Relaxed structures from a DFT study of Co substituting for Si at the asymmetric 61.9° grain boundary (1 -5 5)/(-7 -1 1) (Σ17) in fluorite CoSi2

They can include metastable forms and reference structures, such as a clean host or a free molecule. Learned potentials proposed many of the starting structures, and made any amorphous part.

A form of the boundary (Co94Si140), relaxed in r2SCAN:
234
Lattice="7.5173 0 -0.0001 1.8793 13.4211 -0.0086 -3.7838 9.288 27.6359" pbc="T T T"
Si 3.754 1.301 0.202
Si 7.518 1.306 0.205
Co 1.884 2.643 0.44
Co 5.631 2.61 0.431
Si 3.77 3.967 0.599
Si 7.505 3.957 0.61
Si 3.767 6.509 0.867
Si 7.494 6.561 0.963
Co 1.915 7.872 1.118
Co 5.601 7.893 1.178
Si 3.758 9.259 1.171
Si 7.521 9.214 1.252
Si 3.76 11.83 1.629
Si 7.526 11.815 1.552
Co 1.863 13.155 1.902
Co 5.669 13.152 1.898
Si 1.884 1.052 2.114
Si 5.643 1.104 2.071
Si 1.89 3.616 2.401
Si 5.627 3.65 2.461
Co 7.497 4.978 2.7
Co 3.784 5.057 2.692
Si 1.79 6.379 2.772
Si 5.724 6.332 2.878
Co 3.764 7.615 3.028
Si 1.781 8.965 3.144
Si 5.743 8.999 3.16
Co 3.746 10.134 3.244
Co 7.536 10.351 3.285
Si 1.987 11.506 3.491
Si 5.541 11.497 3.473
Co 7.527 12.843 3.743
Si 1.983 14.133 3.967
Si 5.537 14.135 3.961
Co 5.632 1.973 4.22
Co 1.884 2.146 4.226
Si -0.068 3.373 4.248
Si 3.826 3.416 4.244
Co 1.864 4.776 4.343
Si 3.831 5.983 4.938
Si 7.419 6.065 4.882
Co 1.904 7.437 4.913
Co 5.604 7.575 4.916
Si 7.544 8.732 4.975
Si 3.723 8.838 5.171
Si 3.766 11.229 5.312
Si 7.521 11.072 5.492
Co 5.667 12.431 5.531
Co 1.861 12.421 5.571
Co 1.884 15.333 5.97
Co 5.631 15.368 5.955
Si 3.752 13.778 6.098
Si 7.518 13.819 6.115
Si 1.872 3.387 6.239
Si 5.632 3.373 6.171
Co 5.635 5.541 6.416
Co 1.876 5.569 6.566
Co 1.843 9.723 6.617
Co 5.604 9.829 6.551
Si -0.041 6.012 7.537
Si 1.872 7.639 7.52
Si 3.786 5.976 7.553
Si 5.619 7.738 7.562
Co 5.626 13.637 7.633
Co 1.866 13.635 7.712
Si 3.818 9.636 7.91
Si 7.404 9.634 7.912
Co 3.769 15.354 7.888
Co 7.486 15.38 7.886
Co -0.024 3.864 7.999
Co 3.755 3.826 8.072
Si 1.86 11.466 8.078
Si 5.621 11.45 8.252
Si 3.818 13.203 8.801
Si 7.43 13.217 8.809
Co 0.001 7.635 8.996
Co 3.724 7.626 8.994
Co 1.862 9.348 9.248
Si 5.63 15.203 9.25
Si 1.866 15.329 9.176
Si 1.863 3.662 9.464
Si 5.628 3.661 9.492
Co 0.065 11.165 9.653
Co 3.656 11.159 9.652
Si -0.017 5.401 9.908
Si 3.748 5.398 9.924
Co 1.864 13.039 10.162
Si 1.863 7.177 10.308
Si 5.623 7.292 10.291
Co 3.701 14.882 10.428
Co 7.553 14.886 10.439
Si -0.097 9.114 10.728
Si 3.825 9.108 10.72
Si 5.622 10.944 10.977
Si 1.864 10.918 11.11
Co 1.861 5.109 11.166
Co 5.628 5.16 11.162
Si -0.09 12.771 11.433
Si 3.825 12.771 11.412
Si 5.627 14.645 11.758
Si 1.868 14.725 11.847
Co 1.866 8.836 11.878
Co 5.622 8.86 12.008
Si 3.744 16.465 12.136
Si 7.512 16.488 12.141
Si -0.018 4.914 12.523
Si 3.747 4.884 12.496
Co 5.61 12.516 12.696
Co 1.888 12.561 12.658
Si 1.859 6.706 12.862
Si 5.629 6.725 12.876
Si 0.001 8.585 13.269
Si 3.726 8.561 13.258
Co 5.622 16.197 13.426
Co 1.876 16.247 13.476
Si 1.873 10.423 13.619
Si 5.615 10.431 13.649
Si -0.002 12.26 13.984
Si 3.739 12.268 14.014
Co 3.737 6.444 14.158
Co -0.009 6.494 14.207
Si 1.886 14.13 14.376
Si 5.611 14.107 14.364
Si -0.017 15.967 14.757
Si 3.753 15.985 14.771
Co 0.003 10.176 14.938
Co 3.725 10.131 14.975
Si 1.866 17.807 15.137
Si 5.63 17.777 15.11
Si -1.9 6.203 15.492
Si 1.868 6.226 15.497
Co -0.009 13.831 15.625
Si 3.744 7.966 15.786
Co 3.747 13.855 15.756
Si -0.014 8.046 15.875
Si 1.788 9.921 16.221
Si 5.703 9.92 16.201
Si 3.748 11.774 16.523
Co -0.016 17.532 16.471
Co 3.751 17.582 16.467
Si -0.009 11.747 16.656
Si 1.787 13.583 16.913
Si 5.709 13.577 16.906
Co -1.941 7.806 17.194
Co 1.911 7.809 17.205
Si -0.01 15.399 17.342
Si 3.75 15.514 17.326
Co 3.748 9.653 17.471
Si 1.864 17.293 17.709
Si 5.63 17.291 17.725
Co 1.956 11.532 17.982
Co 5.548 11.526 17.98
Si -0.016 19.031 18.141
Si 3.749 19.029 18.17
Si -0.017 7.488 18.384
Co 3.751 13.343 18.385
Si 3.746 7.362 18.458
Co 1.889 15.065 18.639
Co 5.611 15.056 18.637
Si -1.817 9.474 18.825
Si 1.794 9.488 18.833
Si -0.009 11.242 19.382
Si 3.753 11.225 19.556
Co 5.637 18.827 19.634
Co 1.858 18.866 19.561
Co -1.873 7.311 19.747
Co 1.843 7.337 19.746
Si -1.792 13.057 19.721
Si 1.794 13.055 19.723
Co 3.747 9.056 19.921
Co -0.014 9.054 20
Si -0.007 14.953 20.071
Si 3.74 15.052 20.113
Si 1.826 16.715 20.08
Si 5.654 16.679 20.097
Co 3.769 12.968 21.017
Co 0.009 12.863 21.082
Co 3.737 17.122 21.067
Co -0.022 17.15 21.217
Si 3.74 19.305 21.394
Si -1.905 8.872 21.518
Si 1.86 8.914 21.536
Si -0.02 19.319 21.463
Co -0.019 7.323 21.678
Co 3.728 7.358 21.663
Co -0.055 10.261 22.102
Co 3.752 10.27 22.062
Si -1.909 11.619 22.141
Si 1.846 11.463 22.322
Si 1.889 13.853 22.463
Si -1.931 13.96 22.658
Co 0.008 15.116 22.717
Co 3.708 15.254 22.72
Si 1.781 16.708 22.695
Si -1.806 16.626 22.752
Co 3.748 17.916 23.291
Si 1.786 19.276 23.39
Si 5.68 19.318 23.385
Co 3.729 20.545 23.407
Co -0.019 20.719 23.413
Si 0.076 8.556 23.673
Si 3.629 8.559 23.666
Co -1.915 9.849 23.89
Si 3.626 11.186 24.143
Si 0.072 11.194 24.16
Co -1.923 12.34 24.348
Co 1.866 12.557 24.39
Si -0.131 13.693 24.473
Si 3.831 13.727 24.489
Co 1.848 15.076 24.606
Si -0.112 16.36 24.755
Si 3.822 16.312 24.861
Co 1.828 17.634 24.942
Co -1.884 17.713 24.933
Si -0.015 19.041 25.172
Si 3.722 19.075 25.232
Si 3.728 21.64 25.519
Si -0.03 21.587 25.563
Co -0.057 9.539 25.735
Co 3.749 9.536 25.732
Si 1.852 10.861 26.004
Si -1.914 10.877 26.082
Si -1.908 13.478 26.381
Si 1.854 13.432 26.462
Co 0.011 14.798 26.455
Co 3.697 14.819 26.515
Si -1.882 16.13 26.67
Si 1.845 16.183 26.767
Si -1.893 18.735 27.024
Si 1.842 18.725 27.035
Co 3.728 20.048 27.194
Co -0.018 20.082 27.202
Si -1.905 21.386 27.428
Si 1.858 21.391 27.431

A form of the boundary (Co94Si140), relaxed in r2SCAN:
234
Lattice="7.5173 0 -0.0021 1.8793 13.4211 0.0035 -3.7533 9.2687 27.7316" pbc="T T T"
Si 3.752 1.286 0.183
Si 7.526 1.294 0.185
Co 1.887 2.627 0.392
Co 5.632 2.567 0.431
Si 3.768 3.938 0.585
Si 7.51 3.928 0.579
Si 3.763 6.507 0.86
Si 7.506 6.574 0.948
Co 1.926 7.88 1.119
Co 5.584 7.92 1.167
Si 3.75 9.301 1.188
Si 7.519 9.218 1.267
Si 3.76 11.849 1.657
Si 7.52 11.86 1.658
Co 1.89 13.17 1.903
Co 5.63 13.169 1.903
Si 1.882 1.058 2.121
Si 5.637 1.031 2.151
Si 1.89 3.598 2.381
Si 5.627 3.592 2.385
Co 7.517 4.954 2.631
Co 3.757 5.056 2.644
Si 1.789 6.366 2.755
Si 5.728 6.37 2.765
Co 3.753 7.638 3.027
Si 1.8 8.975 3.158
Si 5.714 8.988 3.187
Co 3.754 10.184 3.283
Co 7.521 10.279 3.301
Si 1.89 11.566 3.526
Si 5.628 11.563 3.525
Si 1.883 14.102 3.962
Si 5.636 14.096 3.97
Co 1.89 2.095 4.237
Co 5.627 2.094 4.25
Si 0 3.371 4.274
Si 3.758 3.4 4.273
Co 1.865 4.774 4.346
Co 5.651 4.771 4.348
Co 1.916 7.451 4.926
Co 5.598 7.456 4.936
Si 3.757 5.983 5.03
Si -0.002 6.053 5.027
Si 7.521 8.726 4.996
Si 3.755 8.825 5.159
Si 3.757 11.228 5.312
Si 7.521 11.2 5.359
Co 1.887 12.42 5.672
Co 5.632 12.408 5.673
Co 1.882 15.264 5.982
Co 5.633 15.285 5.99
Si 3.762 13.789 6.173
Si 7.512 13.784 6.163
Si 1.874 3.352 6.26
Si 5.641 3.351 6.264
Co 1.879 5.556 6.602
Co 5.633 5.553 6.605
Co 1.876 9.753 6.62
Co 5.623 9.754 6.62
Si -0.002 5.984 7.637
Si 3.756 5.98 7.642
Si 1.879 7.654 7.563
Si 5.63 7.655 7.562
Co 1.878 13.651 7.744
Co 5.636 13.654 7.739
Si -0.007 9.624 7.849
Si 3.753 9.629 7.863
Co 3.756 15.341 7.958
Co 7.519 15.336 7.956
Co -0.002 3.827 8.096
Co 3.758 3.824 8.101
Si 1.879 11.502 8.205
Si 5.634 11.504 8.2
Si 3.757 13.188 8.946
Si 7.515 13.187 8.945
Co -0.005 7.646 9.062
Co 3.753 7.646 9.066
Co 1.874 9.356 9.3
Co 5.636 9.355 9.3
Si 1.878 15.235 9.313
Si 5.638 15.234 9.31
Si 1.878 3.646 9.537
Si 5.635 3.645 9.535
Co -0.004 11.07 9.66
Co 3.756 11.071 9.664
Si -0.002 5.381 9.988
Si 3.757 5.381 9.991
Si 1.875 7.196 10.375
Si 5.634 7.196 10.372
Co 3.757 14.922 10.504
Co 7.516 14.922 10.504
Si -0.004 9.108 10.824
Si 3.755 9.107 10.824
Si 1.875 11.023 11.083
Si 5.635 11.023 11.081
Co 1.877 5.13 11.226
Co 5.637 5.13 11.225
Si -0.001 12.776 11.423
Si 3.758 12.776 11.422
Si 1.877 14.659 11.835
Si 5.636 14.659 11.832
Co 1.875 8.876 11.956
Co 5.635 8.875 11.954
Si 3.759 16.467 12.207
Si 7.518 16.467 12.208
Si -0.003 4.889 12.57
Si 3.756 4.888 12.567
Co 1.878 12.551 12.74
Co 5.637 12.551 12.738
Si 1.878 6.733 12.916
Si 5.637 6.732 12.913
Si -0.004 8.592 13.315
Si 3.755 8.592 13.312
Co 1.879 16.206 13.52
Co 5.638 16.205 13.517
Si 1.879 10.432 13.682
Si 5.637 10.432 13.679
Si -0.002 12.266 14.054
Si 3.757 12.266 14.052
Co -0.003 6.493 14.216
Co 3.756 6.492 14.213
Si 1.881 14.107 14.421
Si 5.64 14.107 14.418
Si -0.001 15.966 14.82
Si 3.758 15.966 14.818
Co -0.002 10.147 14.995
Co 3.758 10.147 14.993
Si 1.88 17.81 15.166
Si 5.639 17.81 15.164
Si -1.883 6.231 15.526
Si 1.876 6.231 15.526
Co 0 13.823 15.779
Co 3.761 13.822 15.777
Si 0 8.04 15.902
Si 3.758 8.04 15.899
Si 1.878 9.922 16.311
Si 5.636 9.922 16.31
Co -0.002 17.568 16.508
Co 3.759 17.568 16.508
Si 0 11.676 16.652
Si 3.761 11.675 16.65
Si 1.881 13.591 16.91
Si 5.639 13.59 16.91
Co -1.881 7.776 17.229
Co 1.878 7.776 17.229
Si 0.001 15.503 17.361
Si 3.761 15.502 17.359
Si 1.879 17.317 17.743
Si 5.637 17.318 17.745
Co 1.88 11.627 18.069
Co 5.64 11.628 18.073
Si 0.001 19.053 18.198
Si 3.757 19.052 18.197
Si -0.002 7.464 18.424
Si 3.758 7.463 18.42
Co 0 13.343 18.434
Co 3.762 13.342 18.433
Co 1.882 15.052 18.668
Co 5.64 15.052 18.671
Si -1.88 9.511 18.788
Si 1.878 9.51 18.787
Si 0.002 11.195 19.533
Si 3.757 11.196 19.529
Co 1.878 18.874 19.632
Co 5.637 18.871 19.637
Co -1.884 7.362 19.777
Co 1.88 7.357 19.775
Si 1.883 13.069 19.87
Si 5.642 13.074 19.884
Co 0 9.044 19.994
Co 3.757 9.048 19.989
Si 1.88 16.718 20.091
Si 5.638 16.714 20.096
Si 0.005 15.043 20.171
Si 3.757 15.044 20.17
Co 0.012 12.944 21.113
Co 3.759 12.946 21.113
Co 0.003 17.145 21.129
Co 3.756 17.143 21.131
Si -0.006 19.347 21.469
Si 3.762 19.346 21.473
Si -1.877 8.914 21.57
Si 1.873 8.909 21.56
Co 0.002 7.413 21.744
Co 3.753 7.434 21.752
Co 0.003 10.291 22.061
Co 3.749 10.279 22.061
Si -1.886 11.498 22.374
Si 1.879 11.47 22.421
Si 1.881 13.874 22.575
Si -1.886 13.972 22.737
Si 5.637 16.645 22.706
Si 1.878 16.716 22.703
Co 0.037 15.242 22.797
Co 3.72 15.247 22.807
Co -0.015 17.927 23.385
Co 3.771 17.924 23.388
Si 1.877 19.298 23.46
Si 5.636 19.327 23.459
Co 0.008 20.605 23.484
Co 3.746 20.603 23.496
Si 0 8.602 23.763
Si 3.752 8.596 23.771
Si 0.008 11.135 24.209
Si 3.746 11.132 24.207
Co -1.885 12.42 24.432
Co 1.882 12.514 24.451
Si -0.079 13.711 24.546
Si 3.836 13.723 24.575
Co 1.882 15.06 24.706
Si -0.092 16.329 24.969
Si 3.847 16.333 24.979
Co 1.879 17.642 25.089
Co -1.881 17.744 25.102
Si 0.009 19.106 25.348
Si 3.745 19.1 25.353
Si 3.754 21.64 25.612
Si -0.002 21.667 25.582
Co 0.006 9.529 25.831
Co 3.746 9.528 25.831
Si -1.884 10.838 26.075
Si 1.876 10.85 26.077
Si 1.886 13.397 26.546
Si -1.884 13.48 26.466
Co 0.051 14.779 26.566
Co 3.71 14.818 26.614
Si -1.871 16.124 26.786
Si 1.872 16.191 26.874
Si 1.867 18.761 27.148
Si -1.874 18.77 27.154
Co 0.004 20.131 27.302
Co 3.749 20.071 27.341
Si -1.891 21.405 27.548
Si 1.883 21.413 27.55

A form of the boundary (Co94Si140), relaxed in r2SCAN:
234
Lattice="7.5173 0 0.0005 1.8793 13.4211 0.0028 -3.7394 9.2434 27.7509" pbc="T T T"
Si 3.752 1.282 0.193
Si 7.523 1.287 0.196
Co 1.886 2.618 0.429
Co 5.632 2.575 0.402
Si 3.765 3.942 0.591
Si 7.515 3.934 0.583
Si 3.762 6.513 0.866
Si 7.507 6.565 0.944
Co 1.908 7.889 1.127
Co 5.602 7.921 1.158
Si 3.753 9.278 1.191
Si 7.52 9.235 1.268
Si 7.523 11.818 1.574
Si 3.762 11.84 1.664
Co 1.859 13.158 1.939
Co 5.672 13.158 1.936
Si 1.884 1.056 2.137
Si 5.644 1.105 2.091
Si 1.894 3.611 2.397
Si 5.628 3.608 2.375
Co 3.766 5.05 2.646
Co 7.515 4.953 2.634
Si 1.792 6.363 2.755
Si 5.729 6.366 2.761
Co 3.749 7.629 3.015
Si 1.779 8.97 3.167
Si 5.742 8.983 3.17
Co 3.758 10.136 3.282
Co 7.527 10.358 3.321
Si 1.989 11.506 3.521
Si 5.538 11.508 3.513
Co 7.526 12.864 3.778
Si 1.979 14.144 4.006
Si 5.55 14.151 3.993
Co 5.634 2.036 4.257
Co 1.891 2.14 4.257
Si -0.01 3.39 4.295
Si 3.775 3.411 4.304
Co 1.87 4.786 4.35
Co 5.65 4.751 4.354
Co 5.61 7.442 4.875
Co 1.909 7.452 4.922
Si -0.004 6.05 5.048
Si 3.765 5.998 5.046
Si 7.515 8.706 4.985
Si 3.758 8.809 5.188
Si 3.766 11.211 5.358
Si 7.527 11.055 5.543
Co 1.855 12.416 5.598
Co 5.673 12.44 5.58
Co 1.897 15.321 6.015
Co 5.629 15.298 6.024
Si 3.765 13.732 6.201
Si 7.522 13.792 6.199
Si 1.886 3.366 6.291
Si 5.643 3.377 6.282
Co 1.89 5.559 6.601
Co 5.64 5.602 6.604
Co 5.646 9.754 6.555
Co 1.89 9.753 6.69
Si 0.004 5.979 7.644
Si 1.887 7.649 7.592
Si 3.767 5.978 7.651
Si 5.643 7.716 7.697
Co 1.886 13.641 7.726
Co 5.645 13.591 7.747
Si -0.084 9.6 7.948
Si 3.858 9.603 7.946
Co 3.769 15.322 7.966
Co 7.524 15.345 7.959
Co 0.012 3.815 8.103
Co 3.765 3.812 8.099
Si 1.883 11.496 8.236
Si 5.645 11.407 8.314
Si 3.766 13.169 8.94
Si 7.522 13.183 8.946
Co 0.04 7.617 9.081
Co 3.731 7.618 9.087
Co 1.887 9.347 9.32
Si 1.885 15.212 9.306
Si 5.649 15.203 9.297
Si 1.89 3.642 9.543
Si 5.643 3.651 9.55
Co 0.04 11.084 9.69
Co 3.73 11.077 9.688
Si 0.011 5.378 9.996
Si 3.765 5.379 10
Si 1.885 7.176 10.389
Si 5.645 7.289 10.368
Co 3.77 14.913 10.503
Co 7.522 14.925 10.506
Si -0.085 9.099 10.807
Si 3.856 9.098 10.81
Si 5.644 10.929 11.033
Si 1.885 11.01 11.099
Co 5.648 5.155 11.231
Co 1.887 5.108 11.251
Si 0.012 12.764 11.428
Si 3.765 12.759 11.417
Si 1.885 14.638 11.833
Si 5.648 14.634 11.833
Co 1.883 8.868 11.924
Co 5.647 8.838 12.107
Si 3.771 16.447 12.208
Si 7.528 16.473 12.209
Si 0.004 4.887 12.577
Si 3.77 4.881 12.578
Co 5.634 12.508 12.712
Co 1.9 12.538 12.752
Si 1.888 6.725 12.925
Si 5.649 6.711 12.947
Si 0.037 8.59 13.346
Si 3.731 8.57 13.328
Co 1.9 16.2 13.511
Co 5.641 16.192 13.512
Si 1.888 10.42 13.684
Si 5.655 10.432 13.723
Si 0.004 12.238 14.029
Si 3.771 12.25 14.068
Co 0.017 6.478 14.239
Co 3.759 6.47 14.24
Si 1.928 14.1 14.424
Si 5.622 14.08 14.406
Si 3.771 15.945 14.827
Si 0.01 15.959 14.804
Co 3.759 10.132 14.999
Co 0.025 10.163 15.04
Si 1.889 17.789 15.174
Si 5.655 17.783 15.174
Si -1.869 6.197 15.543
Si 1.888 6.223 15.543
Co 0.012 13.832 15.644
Co 3.776 13.802 15.827
Si 0.011 8.036 15.919
Si 3.774 8.032 15.919
Si 1.894 9.911 16.335
Si 5.647 9.906 16.324
Co 0.011 17.515 16.521
Co 3.772 17.562 16.501
Si 0.015 11.741 16.719
Si 3.774 11.66 16.653
Si 1.803 13.572 16.941
Si 5.744 13.571 16.945
Co -1.863 7.745 17.245
Co 1.889 7.757 17.248
Si 0.014 15.381 17.384
Si 3.774 15.494 17.362
Si 1.894 17.291 17.752
Si 5.648 17.292 17.756
Co 1.929 11.593 18.063
Co 5.619 11.586 18.062
Si 0.016 19.019 18.202
Si 3.769 19.028 18.209
Si 3.774 7.458 18.445
Co 3.772 13.323 18.432
Si 0.01 7.467 18.455
Co 1.928 15.053 18.665
Co 5.619 15.053 18.67
Si -1.863 9.487 18.805
Si 1.893 9.501 18.811
Si 0.014 11.263 19.437
Si 3.776 11.174 19.515
Co 5.647 18.855 19.648
Co 1.894 18.858 19.652
Co -1.865 7.325 19.792
Co 1.89 7.348 19.786
Si 1.801 13.067 19.806
Si 5.743 13.07 19.803
Co 3.773 9.029 20.025
Co 0.014 9.079 20.005
Si 0.016 14.954 20.055
Si 1.892 16.692 20.101
Si 5.655 16.691 20.107
Si 3.772 15.021 20.16
Co 3.769 12.917 21.061
Co 0.019 17.068 21.148
Co 0.013 12.916 21.197
Co 3.769 17.111 21.15
Si 0.016 19.293 21.469
Si 3.773 19.304 21.461
Si -1.863 8.878 21.553
Si 1.894 8.938 21.551
Co 3.762 7.349 21.737
Co 0.03 7.372 21.728
Co -0.014 10.23 22.172
Co 3.804 10.254 22.154
Si -1.868 11.615 22.209
Si 1.893 11.459 22.394
Si 1.901 13.861 22.564
Si 5.663 16.62 22.703
Si 1.894 16.672 22.706
Si -1.856 13.964 22.767
Co 3.75 15.218 22.83
Co 0.049 15.228 22.877
Co 0.009 17.919 23.398
Co 3.789 17.884 23.402
Si 1.884 19.259 23.447
Si 5.669 19.28 23.456
Co 3.768 20.53 23.494
Co 0.025 20.634 23.495
Si 3.68 8.526 23.745
Si 0.109 8.519 23.758
Co -1.867 9.806 23.974
Si 0.121 11.162 24.239
Si 3.67 11.164 24.231
Co -1.868 12.312 24.431
Co 1.901 12.534 24.47
Si -0.083 13.687 24.582
Si 3.88 13.7 24.585
Co 1.91 15.041 24.736
Si -0.07 16.304 24.991
Si 3.867 16.307 24.997
Co 1.893 17.62 25.106
Co -1.856 17.717 25.118
Si 0.031 19.062 25.376
Si 3.765 19.059 25.354
Si 3.775 21.614 25.615
Si 0.015 21.565 25.66
Co -0.013 9.512 25.815
Co 3.8 9.512 25.812
Si 1.897 10.83 26.088
Si -1.864 10.852 26.178
Si -1.861 13.435 26.484
Si 1.906 13.392 26.561
Co 0.057 14.749 26.594
Co 3.75 14.781 26.624
Si -1.848 16.105 26.808
Si 1.897 16.157 26.886
Si -1.856 18.736 27.169
Si 1.894 18.728 27.16
Co 3.773 20.052 27.322
Co 0.027 20.095 27.35
Si -1.864 21.383 27.556
Si 1.907 21.388 27.558

A form of the boundary (Co94Si140), relaxed in r2SCAN:
234
Lattice="7.5173 0 -0.0001 1.8793 13.4211 0.0187 -3.7406 9.0869 27.9104" pbc="T T T"
Si 3.75 1.301 0.188
Si 7.527 1.307 0.19
Co 1.886 2.646 0.409
Co 5.632 2.583 0.456
Si 7.509 3.943 0.597
Si 3.77 3.951 0.604
Si 3.763 6.504 0.871
Si 7.505 6.568 0.958
Co 1.927 7.871 1.12
Co 5.582 7.907 1.165
Si 7.519 9.196 1.248
Si 3.749 9.286 1.167
Si 3.759 11.85 1.622
Si 7.52 11.863 1.626
Co 1.889 13.178 1.894
Co 5.632 13.179 1.891
Si 1.882 1.067 2.129
Si 5.639 1.042 2.173
Si 1.894 3.613 2.402
Si 5.625 3.603 2.423
Co 7.517 4.959 2.653
Co 3.758 5.06 2.667
Si 1.787 6.371 2.779
Si 5.725 6.367 2.788
Co 3.749 7.642 3.034
Si 1.797 8.958 3.174
Si 5.718 8.964 3.194
Co 3.756 10.169 3.257
Co 7.521 10.256 3.269
Si 1.887 11.571 3.469
Si 5.631 11.574 3.463
Si 1.884 14.142 3.958
Si 5.638 14.144 3.955
Co 1.891 2.124 4.247
Co 5.628 2.119 4.295
Si -0.008 3.397 4.335
Si 3.767 3.419 4.341
Co 1.867 4.781 4.369
Co 5.65 4.784 4.392
Co 5.594 7.432 4.942
Co 1.911 7.456 4.955
Si 3.761 5.989 5.079
Si -0.007 6.061 5.078
Si 7.507 8.754 5.063
Si 3.758 11.318 5.126
Si 3.755 8.853 5.21
Si 7.511 11.325 5.156
Co 1.889 12.541 5.566
Co 5.632 12.544 5.562
Co 1.889 15.289 6.05
Co 5.634 15.287 6.069
Si 3.763 13.838 6.163
Si 1.877 3.33 6.315
Si 7.514 13.921 6.274
Si 5.642 3.259 6.438
Co 1.885 5.542 6.62
Co 5.639 5.522 6.668
Co 5.676 9.712 6.656
Co 1.909 9.687 6.765
Co 3.795 11.647 7.287
Co 7.505 11.761 7.306
Si 0.014 5.926 7.687
Si 3.754 5.923 7.691
Si 1.886 7.6 7.651
Si 5.648 7.648 7.759
Co 1.887 13.494 7.776
Co 5.624 13.456 7.797
Si -0.046 9.486 8.02
Si 3.844 9.458 8.018
Co 3.759 15.254 8.042
Co 0.024 3.747 8.092
Co 3.735 3.743 8.094
Si 1.893 11.372 8.448
Si 5.649 11.295 8.543
Si 3.754 13.173 9.095
Si 7.522 13.306 9.079
Co 0.041 7.537 9.159
Co 3.73 7.534 9.162
Si 1.805 15.139 9.304
Si 5.717 15.134 9.294
Co 1.877 9.257 9.45
Si 5.638 3.536 9.512
Si 1.883 3.572 9.588
Co 3.735 11.011 9.799
Co 0.043 11.067 9.791
Si 0.003 5.289 10.035
Si 3.765 5.289 10.038
Si 5.646 7.213 10.435
Si 1.885 7.096 10.466
Co 3.763 14.888 10.569
Co 7.517 14.907 10.64
Si -0.079 9.045 10.875
Si 3.854 9.021 10.891
Si 5.648 10.87 11.146
Si 1.884 10.948 11.201
Co 1.883 5.027 11.3
Co 5.644 5.063 11.26
Si 0.01 12.735 11.534
Si 3.764 12.723 11.525
Si 1.894 14.599 11.922
Si 5.628 14.595 11.921
Co 1.882 8.796 12.013
Co 5.653 8.774 12.169
Si 3.767 16.387 12.309
Si 7.526 16.429 12.331
Si -0.002 4.816 12.63
Si 3.77 4.812 12.629
Co 1.901 12.484 12.845
Co 5.632 12.459 12.809
Si 1.888 6.65 12.985
Si 5.649 6.633 12.994
Si 0.036 8.515 13.419
Si 3.738 8.5 13.403
Co 5.635 16.147 13.624
Co 1.899 16.152 13.626
Si 1.886 10.356 13.757
Si 5.653 10.369 13.794
Si 0.003 12.178 14.122
Si 3.77 12.19 14.159
Co 0.021 6.4 14.293
Co 3.757 6.395 14.291
Si 1.917 14.047 14.514
Si 5.62 14.031 14.497
Si 0.007 15.914 14.922
Si 3.768 15.897 14.932
Co 0.024 10.088 15.108
Co 3.755 10.063 15.071
Si 1.885 17.735 15.288
Si 5.658 17.731 15.286
Si -1.87 6.118 15.586
Si 1.889 6.16 15.607
Co 0.003 13.773 15.747
Co 3.774 13.751 15.903
Si 3.761 7.948 15.994
Si 0.028 7.952 15.995
Si 1.891 9.824 16.391
Si 5.646 9.812 16.382
Co 3.773 17.52 16.616
Si 3.772 11.599 16.716
Co 0.011 17.484 16.657
Si 0.008 11.677 16.771
Si 1.801 13.526 17.025
Si 5.735 13.502 17.041
Co -1.861 7.64 17.276
Co 1.893 7.659 17.347
Si 0.009 15.334 17.481
Si 3.771 15.451 17.45
Si 1.891 17.258 17.878
Si 5.652 17.258 17.881
Co 1.921 11.535 18.117
Co 5.613 11.479 18.125
Si 3.773 18.975 18.329
Si 0.017 19.011 18.404
Co 3.779 13.289 18.467
Si -0.061 7.413 18.622
Si 3.851 7.408 18.613
Si -1.867 9.241 18.838
Si 1.902 9.374 18.821
Co 1.926 15.013 18.754
Co 5.615 15.01 18.758
Si 0.007 11.252 19.373
Si 3.762 11.175 19.469
Co 1.921 18.804 19.823
Co 5.631 18.8 19.824
Co 1.897 7.293 19.875
Si 1.812 13.089 19.898
Si 5.702 13.061 19.896
Co 0.032 9.091 20.119
Co 3.768 9.053 20.14
Si 0.008 14.899 20.157
Si 1.902 16.624 20.225
Si 5.642 16.621 20.229
Si 3.77 14.947 20.266
Co -1.85 10.786 20.61
Co 1.861 10.9 20.629
Co 3.747 12.86 21.151
Co 0.017 17.025 21.249
Co -0.02 12.835 21.26
Co 3.77 17.005 21.297
Si 0.013 19.288 21.479
Si -1.858 8.626 21.642
Si 3.778 19.217 21.601
Co 0.022 7.259 21.848
Si 1.892 8.709 21.753
Co 3.767 7.258 21.866
Co 0.024 10.003 22.354
Co 3.767 10.006 22.351
Si 1.9 13.693 22.707
Si -1.855 11.221 22.761
Si 1.897 11.229 22.79
Si 5.662 16.486 22.839
Si 1.895 16.558 22.837
Si -1.851 13.793 22.853
Co 0.062 15.115 22.975
Co 3.745 15.091 22.962
Co 0.005 17.762 23.524
Co 3.789 17.765 23.547
Si 1.889 19.127 23.576
Si 5.663 19.15 23.581
Co 0.028 20.428 23.621
Co 3.764 20.423 23.669
Si 0.018 8.403 23.962
Si 3.772 8.405 23.959
Si 3.769 10.975 24.447
Si 0.025 10.973 24.454
Co -1.865 12.291 24.647
Co 1.899 12.378 24.659
Si -0.062 13.583 24.722
Si 3.859 13.589 24.742
Co 1.907 14.905 24.882
Si -0.069 16.18 25.128
Si 3.869 16.176 25.137
Co 1.898 17.487 25.25
Co -1.861 17.588 25.263
Si 0.03 18.944 25.494
Si 3.762 18.934 25.514
Si 0.017 21.505 25.744
Si 3.774 21.48 25.788
Co 0.024 9.368 26.026
Co 3.767 9.369 26.022
Si -1.864 10.684 26.291
Si 1.896 10.697 26.295
Si 1.907 13.26 26.75
Si -1.864 13.35 26.669
Co 0.074 14.64 26.751
Co 3.729 14.676 26.796
Si -1.85 15.979 26.959
Si 1.893 16.043 27.045
Si -1.853 18.604 27.32
Si 1.886 18.596 27.312
Co 3.77 19.901 27.508
Co 0.024 19.964 27.461
Si -1.871 21.24 27.726
Si 1.906 21.246 27.728
